Relaxed structures from a DFT study of O at the Σ3 (112)[1-10] symmetric tilt grain boundary in bcc Mo

They can include metastable forms and reference structures, such as a clean host or a free molecule. Learned potentials proposed many of the starting structures, and made any amorphous part.

A slab (Mo120O), relaxed in r2SCAN with the first 18 atoms held:
121
Lattice="8.9117 0 0 4.4559 8.186 0 0 0 37.14" pbc="T T F"
Mo 4.454 2.361 16.59
Mo 8.91 2.361 16.59
Mo 4.454 5.09 16.59
Mo 8.91 5.09 16.59
Mo 4.454 7.818 16.59
Mo 8.91 7.818 16.59
Mo 2.226 0.507 17.919
Mo 6.682 0.507 17.919
Mo 2.226 3.236 17.919
Mo 6.682 3.236 17.919
Mo 6.682 5.965 17.919
Mo 11.138 5.965 17.919
Mo 4.454 2.205 19.281
Mo 8.91 2.205 19.281
Mo 4.454 4.934 19.281
Mo 8.91 4.934 19.281
Mo 4.454 7.663 19.281
Mo 8.91 7.663 19.281
O 5.52 4.457 5.66
Mo 4.437 0.47 6.496
Mo 8.891 0.477 6.513
Mo 4.374 3.055 6.479
Mo 8.938 3.253 6.51
Mo 4.551 5.993 6.507
Mo 8.936 5.957 6.516
Mo 6.691 4.13 7.449
Mo 2.185 1.406 7.601
Mo 6.685 1.41 7.585
Mo 11.164 4.14 7.599
Mo 6.707 6.925 7.62
Mo 11.137 6.864 7.583
Mo 4.466 2.366 8.887
Mo 8.901 2.41 8.877
Mo 4.467 5.123 8.876
Mo 8.907 5.124 8.878
Mo 8.916 7.849 8.894
Mo 4.441 7.853 8.89
Mo 6.689 3.282 10.139
Mo 2.218 0.547 10.169
Mo 6.685 0.55 10.158
Mo 2.229 3.275 10.157
Mo 6.684 5.991 10.154
Mo 11.146 6.005 10.162
Mo 4.453 1.452 11.487
Mo 8.91 1.453 11.484
Mo 4.456 4.176 11.481
Mo 8.91 4.182 11.484
Mo 4.454 6.904 11.486
Mo 8.913 6.906 11.486
Mo 6.68 2.344 12.749
Mo 6.683 5.071 12.749
Mo 2.227 2.344 12.756
Mo 11.138 5.07 12.753
Mo 6.681 7.798 12.751
Mo 11.14 7.8 12.751
Mo 4.454 0.537 14.035
Mo 8.91 0.537 14.036
Mo 4.456 3.267 14.033
Mo 8.908 3.266 14.034
Mo 4.455 5.992 14.033
Mo 8.91 5.994 14.035
Mo 2.227 1.452 15.311
Mo 6.682 1.451 15.312
Mo 6.683 4.179 15.31
Mo 11.138 4.18 15.312
Mo 6.682 6.908 15.312
Mo 11.138 6.909 15.312
Mo 2.227 1.326 20.534
Mo 6.682 1.326 20.534
Mo 2.226 4.054 20.534
Mo 6.683 4.055 20.534
Mo 6.682 6.783 20.534
Mo 11.138 6.783 20.534
Mo 4.455 0.399 21.833
Mo 8.911 0.399 21.832
Mo 4.455 3.127 21.832
Mo 8.91 3.127 21.833
Mo 4.455 5.856 21.832
Mo 8.911 5.856 21.832
Mo 2.227 2.228 23.104
Mo 6.683 2.228 23.104
Mo 6.683 4.957 23.104
Mo 11.139 4.957 23.104
Mo 6.683 7.685 23.104
Mo 11.139 7.685 23.104
Mo 4.455 1.305 24.398
Mo 8.911 1.305 24.398
Mo 4.455 4.033 24.398
Mo 8.911 4.033 24.398
Mo 4.455 6.762 24.398
Mo 8.911 6.762 24.398
Mo 2.227 0.41 25.661
Mo 6.683 0.41 25.661
Mo 2.227 3.138 25.661
Mo 6.683 3.138 25.661
Mo 6.683 5.867 25.661
Mo 11.139 5.867 25.661
Mo 4.455 2.237 26.989
Mo 8.911 2.237 26.989
Mo 4.455 4.965 26.989
Mo 8.911 4.966 26.989
Mo 4.455 7.694 26.989
Mo 8.911 7.694 26.989
Mo 2.227 1.354 28.267
Mo 6.683 1.354 28.267
Mo 2.227 4.082 28.267
Mo 6.683 4.082 28.267
Mo 6.683 6.811 28.267
Mo 11.139 6.811 28.267
Mo 4.454 0.37 29.558
Mo 8.91 0.37 29.558
Mo 4.454 3.098 29.558
Mo 8.91 3.099 29.558
Mo 4.454 5.827 29.558
Mo 8.91 5.827 29.558
Mo 2.227 2.175 30.636
Mo 6.683 2.175 30.636
Mo 6.683 4.904 30.636
Mo 11.139 4.904 30.636
Mo 6.683 7.632 30.636
Mo 11.139 7.632 30.636

A slab (Mo120O), relaxed in r2SCAN with the first 18 atoms held:
121
Lattice="8.9117 0 0 4.4559 8.186 0 0 0 37.14" pbc="T T F"
Mo 4.454 2.361 16.59
Mo 8.91 2.361 16.59
Mo 4.454 5.09 16.59
Mo 8.91 5.09 16.59
Mo 4.454 7.818 16.59
Mo 8.91 7.818 16.59
Mo 2.226 0.507 17.919
Mo 6.682 0.507 17.919
Mo 2.226 3.236 17.919
Mo 6.682 3.236 17.919
Mo 6.682 5.965 17.919
Mo 11.138 5.965 17.919
Mo 4.454 2.205 19.281
Mo 8.91 2.205 19.281
Mo 4.454 4.934 19.281
Mo 8.91 4.934 19.281
Mo 4.454 7.663 19.281
Mo 8.91 7.663 19.281
Mo 4.452 0.482 6.511
Mo 8.908 0.482 6.511
Mo 4.452 3.211 6.511
Mo 8.908 3.211 6.511
Mo 4.452 5.94 6.511
Mo 8.908 5.94 6.511
Mo 2.224 1.407 7.585
Mo 6.68 1.407 7.585
Mo 6.68 4.136 7.585
Mo 11.136 4.136 7.585
Mo 6.68 6.864 7.585
Mo 11.136 6.864 7.585
Mo 4.454 2.392 8.878
Mo 8.91 2.392 8.878
Mo 4.454 5.121 8.878
Mo 8.91 5.121 8.878
Mo 4.454 7.849 8.878
Mo 8.91 7.85 8.878
Mo 2.227 0.547 10.157
Mo 6.682 0.547 10.157
Mo 2.226 3.276 10.158
Mo 6.682 3.276 10.157
Mo 6.682 6.004 10.157
Mo 11.138 6.004 10.158
Mo 4.454 1.451 11.486
Mo 8.91 1.45 11.485
Mo 4.454 4.179 11.485
Mo 8.91 4.179 11.485
Mo 4.454 6.908 11.485
Mo 8.91 6.908 11.485
Mo 2.226 2.341 12.752
Mo 6.682 2.341 12.752
Mo 6.682 5.07 12.752
Mo 11.138 5.07 12.752
Mo 6.682 7.799 12.752
Mo 11.138 7.799 12.752
Mo 4.454 0.536 14.034
Mo 8.91 0.536 14.034
Mo 4.454 3.265 14.034
Mo 8.91 3.265 14.034
Mo 4.454 5.993 14.034
Mo 8.91 5.993 14.034
Mo 2.226 1.451 15.311
Mo 6.682 1.451 15.311
Mo 6.682 4.18 15.311
Mo 11.138 4.18 15.311
Mo 6.682 6.909 15.311
Mo 11.138 6.908 15.31
Mo 2.226 1.325 20.533
Mo 6.682 1.325 20.534
Mo 2.226 4.055 20.533
Mo 6.682 4.056 20.536
Mo 6.682 6.784 20.533
Mo 11.138 6.783 20.534
Mo 4.455 0.399 21.831
Mo 8.91 0.398 21.831
Mo 4.453 3.125 21.832
Mo 8.911 3.125 21.832
Mo 4.453 5.856 21.831
Mo 8.911 5.856 21.831
Mo 2.226 2.227 23.105
Mo 6.682 2.226 23.103
Mo 6.682 4.951 23.096
Mo 11.138 4.954 23.101
Mo 6.682 7.683 23.104
Mo 11.138 7.685 23.102
Mo 4.455 1.302 24.398
Mo 8.91 1.302 24.398
Mo 4.456 4.032 24.398
Mo 8.909 4.032 24.399
Mo 4.456 6.76 24.395
Mo 8.908 6.76 24.395
Mo 2.226 0.414 25.662
Mo 6.682 0.406 25.66
Mo 2.226 3.133 25.663
Mo 6.682 3.138 25.664
Mo 6.682 5.872 25.671
Mo 11.138 5.862 25.658
Mo 4.445 2.233 26.991
Mo 8.917 2.233 26.991
Mo 4.448 4.954 26.988
Mo 8.914 4.954 26.988
Mo 4.456 7.685 26.995
Mo 8.907 7.686 26.995
Mo 6.682 6.767 28.228
Mo 2.226 1.326 28.281
Mo 6.681 1.353 28.254
Mo 2.226 4.079 28.267
Mo 6.682 4.077 28.26
Mo 11.137 6.804 28.262
Mo 4.442 0.354 29.523
Mo 8.919 0.353 29.522
Mo 4.445 3.094 29.566
Mo 8.917 3.093 29.566
Mo 4.479 5.83 29.558
Mo 8.882 5.83 29.558
Mo 6.681 2.137 30.615
Mo 6.68 4.919 30.649
Mo 11.137 4.915 30.632
Mo 11.138 7.644 30.615
Mo 2.225 2.208 30.738
Mo 6.68 7.621 30.748
O 2.228 0.812 32.076

A slab (Mo120O), relaxed in r2SCAN with the first 18 atoms held:
121
Lattice="8.9117 0 0 4.4559 8.186 0 0 0 37.14" pbc="T T F"
Mo 4.454 2.361 16.59
Mo 8.91 2.361 16.59
Mo 4.454 5.09 16.59
Mo 8.91 5.09 16.59
Mo 4.454 7.818 16.59
Mo 8.91 7.818 16.59
Mo 2.226 0.507 17.919
Mo 6.682 0.507 17.919
Mo 2.226 3.236 17.919
Mo 6.682 3.236 17.919
Mo 6.682 5.965 17.919
Mo 11.138 5.965 17.919
Mo 4.454 2.205 19.281
Mo 8.91 2.205 19.281
Mo 4.454 4.934 19.281
Mo 8.91 4.934 19.281
Mo 4.454 7.663 19.281
Mo 8.91 7.663 19.281
Mo 4.453 0.481 6.511
Mo 8.908 0.481 6.511
Mo 4.452 3.21 6.511
Mo 8.908 3.21 6.511
Mo 4.453 5.939 6.511
Mo 8.908 5.939 6.511
Mo 2.225 1.406 7.585
Mo 6.68 1.406 7.585
Mo 6.681 4.135 7.585
Mo 11.136 4.135 7.585
Mo 6.68 6.864 7.585
Mo 11.136 6.864 7.585
Mo 4.454 2.392 8.878
Mo 8.91 2.392 8.878
Mo 4.454 5.12 8.878
Mo 8.91 5.121 8.878
Mo 4.454 7.849 8.878
Mo 8.91 7.849 8.878
Mo 2.227 0.546 10.158
Mo 6.683 0.546 10.158
Mo 2.227 3.275 10.158
Mo 6.683 3.275 10.158
Mo 6.683 6.003 10.158
Mo 11.138 6.003 10.157
Mo 4.455 1.45 11.486
Mo 8.91 1.45 11.486
Mo 4.455 4.179 11.486
Mo 8.91 4.179 11.486
Mo 4.455 6.907 11.486
Mo 8.91 6.907 11.486
Mo 2.226 2.341 12.752
Mo 6.682 2.341 12.752
Mo 6.682 5.07 12.752
Mo 11.138 5.07 12.752
Mo 6.682 7.798 12.752
Mo 11.138 7.798 12.752
Mo 4.455 0.536 14.034
Mo 8.91 0.536 14.034
Mo 4.454 3.264 14.034
Mo 8.91 3.265 14.034
Mo 4.455 5.993 14.034
Mo 8.91 5.993 14.034
Mo 2.226 1.451 15.311
Mo 6.683 1.451 15.31
Mo 6.683 4.179 15.311
Mo 11.138 4.179 15.311
Mo 6.682 6.908 15.311
Mo 11.138 6.908 15.311
Mo 2.225 1.326 20.534
Mo 6.682 1.326 20.534
Mo 2.226 4.055 20.535
Mo 6.681 4.055 20.535
Mo 6.682 6.783 20.534
Mo 11.138 6.783 20.534
Mo 4.454 0.399 21.834
Mo 8.909 0.4 21.831
Mo 4.453 3.128 21.832
Mo 8.909 3.129 21.833
Mo 4.454 5.858 21.832
Mo 8.909 5.857 21.83
Mo 2.225 2.228 23.103
Mo 6.683 2.228 23.104
Mo 6.682 4.957 23.105
Mo 11.138 4.958 23.105
Mo 6.681 7.687 23.105
Mo 11.137 7.686 23.105
Mo 4.454 1.304 24.396
Mo 8.91 1.305 24.397
Mo 4.454 4.037 24.393
Mo 8.909 4.039 24.392
Mo 4.454 6.763 24.397
Mo 8.91 6.765 24.399
Mo 2.228 0.409 25.664
Mo 6.68 0.408 25.664
Mo 2.229 3.139 25.661
Mo 6.678 3.139 25.661
Mo 6.682 5.868 25.664
Mo 11.137 5.867 25.665
Mo 4.453 2.239 26.98
Mo 8.909 2.245 26.97
Mo 4.454 4.961 27
Mo 8.909 4.972 26.988
Mo 4.453 7.691 26.994
Mo 8.909 7.695 27
Mo 2.249 1.346 28.266
Mo 6.657 1.347 28.266
Mo 6.69 4.078 28.264
Mo 11.13 4.078 28.265
Mo 6.671 6.81 28.277
Mo 11.148 6.809 28.277
Mo 8.908 0.455 29.502
Mo 8.908 3.114 29.546
Mo 4.453 0.348 29.601
Mo 4.453 3.107 29.565
Mo 4.453 5.756 29.603
Mo 8.909 5.869 29.576
Mo 2.243 2.181 30.635
Mo 6.663 2.18 30.635
Mo 6.74 4.835 30.645
Mo 11.08 4.833 30.646
Mo 6.569 7.616 30.642
Mo 11.25 7.616 30.641
O 4.455 7.319 31.116

A slab (Mo120O), relaxed in r2SCAN with the first 18 atoms held:
121
Lattice="8.9117 0 0 4.4559 8.186 0 0 0 37.14" pbc="T T F"
Mo 4.454 2.361 16.59
Mo 8.91 2.361 16.59
Mo 4.454 5.09 16.59
Mo 8.91 5.09 16.59
Mo 4.454 7.818 16.59
Mo 8.91 7.818 16.59
Mo 2.226 0.507 17.919
Mo 6.682 0.507 17.919
Mo 2.226 3.236 17.919
Mo 6.682 3.236 17.919
Mo 6.682 5.965 17.919
Mo 11.138 5.965 17.919
Mo 4.454 2.205 19.281
Mo 8.91 2.205 19.281
Mo 4.454 4.934 19.281
Mo 8.91 4.934 19.281
Mo 4.454 7.663 19.281
Mo 8.91 7.663 19.281
O 4.453 7.308 5.071
Mo 8.909 0.517 6.409
Mo 4.451 5.93 6.399
Mo 4.452 0.448 6.532
Mo 4.452 3.228 6.498
Mo 8.908 3.226 6.515
Mo 8.909 5.953 6.533
Mo 2.216 1.404 7.577
Mo 6.688 1.403 7.578
Mo 6.654 4.141 7.586
Mo 11.162 4.141 7.586
Mo 11.146 6.85 7.623
Mo 6.67 6.85 7.622
Mo 4.454 2.388 8.885
Mo 8.91 2.391 8.878
Mo 4.454 5.079 8.917
Mo 8.909 5.115 8.884
Mo 4.454 7.823 8.863
Mo 8.909 7.849 8.891
Mo 2.218 0.545 10.155
Mo 6.691 0.545 10.156
Mo 2.222 3.265 10.159
Mo 6.686 3.265 10.159
Mo 6.679 5.997 10.152
Mo 11.141 5.997 10.151
Mo 8.91 1.446 11.484
Mo 4.454 1.451 11.483
Mo 4.455 4.184 11.477
Mo 8.91 4.176 11.489
Mo 4.454 6.913 11.485
Mo 8.91 6.906 11.486
Mo 2.227 2.341 12.751
Mo 6.682 2.341 12.751
Mo 6.68 5.068 12.754
Mo 11.139 5.069 12.754
Mo 6.682 7.796 12.752
Mo 11.137 7.797 12.752
Mo 4.454 0.535 14.035
Mo 8.91 0.536 14.033
Mo 4.454 3.261 14.043
Mo 8.91 3.263 14.036
Mo 4.454 5.992 14.034
Mo 8.91 5.993 14.036
Mo 2.226 1.449 15.312
Mo 6.683 1.45 15.311
Mo 6.683 4.18 15.312
Mo 11.137 4.179 15.312
Mo 6.683 6.909 15.312
Mo 11.138 6.909 15.312
Mo 2.226 1.326 20.534
Mo 6.682 1.326 20.534
Mo 2.225 4.055 20.534
Mo 6.682 4.055 20.534
Mo 6.682 6.783 20.534
Mo 11.138 6.783 20.534
Mo 4.454 0.399 21.832
Mo 8.909 0.399 21.833
Mo 4.454 3.127 21.832
Mo 8.91 3.128 21.832
Mo 4.454 5.856 21.832
Mo 8.909 5.856 21.832
Mo 2.226 2.228 23.104
Mo 6.681 2.228 23.104
Mo 6.681 4.957 23.103
Mo 11.137 4.957 23.103
Mo 6.681 7.685 23.104
Mo 11.137 7.685 23.104
Mo 4.454 1.305 24.398
Mo 8.909 1.305 24.398
Mo 4.453 4.034 24.398
Mo 8.909 4.034 24.398
Mo 4.454 6.762 24.398
Mo 8.909 6.762 24.398
Mo 2.225 0.41 25.661
Mo 6.681 0.41 25.661
Mo 2.225 3.139 25.661
Mo 6.681 3.139 25.661
Mo 6.681 5.867 25.661
Mo 11.137 5.867 25.661
Mo 4.452 2.237 26.989
Mo 8.908 2.237 26.989
Mo 4.452 4.966 26.989
Mo 8.908 4.966 26.989
Mo 4.452 7.695 26.989
Mo 8.908 7.695 26.989
Mo 2.224 1.354 28.266
Mo 6.68 1.354 28.266
Mo 2.224 4.083 28.266
Mo 6.68 4.083 28.266
Mo 6.68 6.812 28.266
Mo 11.136 6.812 28.266
Mo 4.451 0.37 29.558
Mo 8.907 0.37 29.558
Mo 4.451 3.099 29.558
Mo 8.907 3.099 29.558
Mo 4.451 5.828 29.558
Mo 8.907 5.828 29.558
Mo 2.224 2.175 30.636
Mo 6.679 2.176 30.636
Mo 6.679 4.904 30.636
Mo 11.135 4.904 30.636
Mo 6.68 7.633 30.636
Mo 11.135 7.633 30.636
